Relaxed crystal structures

Mn10Ge3Si3 (Amm2), relaxed in r2SCAN:
{"group": "Amm2", "cell": {"a": 4.911, "b": 12.236, "c": 7.071}, "sites": [["Mn", "2a", 0, 0, 0.2417], ["Mn", "4d", 0, 0.119, 0.8716], ["Mn", "2b", 0.5, 0, 0.7559], ["Mn", "4e", 0.5, 0.3763, 0.6138], ["Mn", "8f", 0.2516, 0.3333, 0.0002], ["Si", "2a", 0, 0, 0.5978], ["Ge", "4d", 0, 0.3016, 0.6964], ["Ge", "2b", 0.5, 0, 0.3921], ["Si", "4e", 0.5, 0.1991, 0.7986]]}
